Monoclinic Cs2Rb3LiF6 from first principles

Cs2Rb3LiF6 was derived from CsNa2F3 (Immm; itself a constructed crystal) by replacing 25% of the Na by Li in an ordered pattern, then replacing Na by Rb.

Our DFT code relaxed the cell in r2SCAN, with our DFT code's soft PAW datasets, plane waves to 500 eV, Gaussian smearing of 0.02 eV. That geometry also served for the hybrid HSE06 (our DFT code). A copy was also relaxed with PBEsol (our DFT code).

Computing times, on virtual CPUs of a shared AMD EPYC server
Method | k-points | One run
r2SCAN (our DFT code) | 5×4×5 | 99 s on 1 CPU
PBEsol (our DFT code) | 5×4×5 | 58 s on 1 CPU
r2SCAN+D4 (our DFT code) | 5×4×5 | 48 s on 1 CPU
MS0 (VASP) | 5×4×5 | not given
HISS (our DFT code) | 3×3×3 | 65 s on 1 CPU
HSE06 (our DFT code) | 3×3×3 | 66 s on 1 CPU
HSE06+BSE (VASP) | 4×4×4 | not given
One run is the wall time to compute the 12-atom cell from scratch, at fixed geometry with those k-points, plus any analysis of its bands, orbitals and charges, which differs between methods. The time of a method with +BSE in its name includes its semilocal bands and screening, but not the run whose gap it borrows.

A machine-learned potential finds that this structure, once disturbed, distorts and gains at least 28 meV per atom.

The crystal is monoclinic, C2 (No. 5), with a = 6.522 Å, b = 13.221 Å, c = 6.517 Å, β = 104.9°. Its sites are F 2b (0, 0.9602, 1/2), 2a (0, 0.5004, 0), 4c (0.306, 0.2220, 0.310), 4c (0.253, 0.3216, 0.732); Li 2b (0, 0.8111, 1/2); Rb 2a (0, 0.3086, 0), 2a (0, 0.6929, 0), 2b (0, 0.1749, 1/2); Cs 2a (0, 0.9745, 0), 2b (0, 0.4903, 1/2).

Property | Method and value
Band gap (eV) | r2SCAN gives 5.58, HSE06 gives 6.77, PBEsol gives 4.91
Formation energy (eV/atom) | r2SCAN gives −2.808, PBEsol gives −2.609
Volume per atom (Å³) | r2SCAN gives 22.63, PBEsol gives 22.41
Harmonic-mean electron mass (m_e) | r2SCAN gives 0.573, PBEsol gives 0.536

In r2SCAN the gap is nearly direct; the valence edge is mainly F p; the conduction edge is mainly Rb s and Cs s. Local-orbital LDA in the program SIESTA disagrees on the volume per atom, giving 19.74 Å³. Excitons were added by the Bethe-Salpeter equation (HSE06+BSE, in VASP), on r2SCAN bands moved rigidly to the gap of HSE06. In tests, such excitons' binding energies lay 10 to 90% above those of published calculations. The ions are held still. In a polar crystal their screening weakens the real binding, at times severalfold if it is well under 1 eV. The equation's k-mesh and limited bands can put its refractive index 5% off, or 10% near the absorption edge. HSE06's gap is often 1 to 3 eV too narrow in a wide-gap crystal, and about 1 eV in a thin film, which puts the excitons too low by as much, and an index up to 15% too high. In HSE06+BSE, the lowest direct exciton's binding energy is 1.44 eV, the lowest bright exciton's energy is 5.33 eV and the mean refractive index at 589 nm is 1.50. The binding energy counts from the smallest direct gap, and that exciton is bright.

At 0 K, r2SCAN finds it unstable, with imaginary vibration at the zone centre (down to 125i cm⁻¹).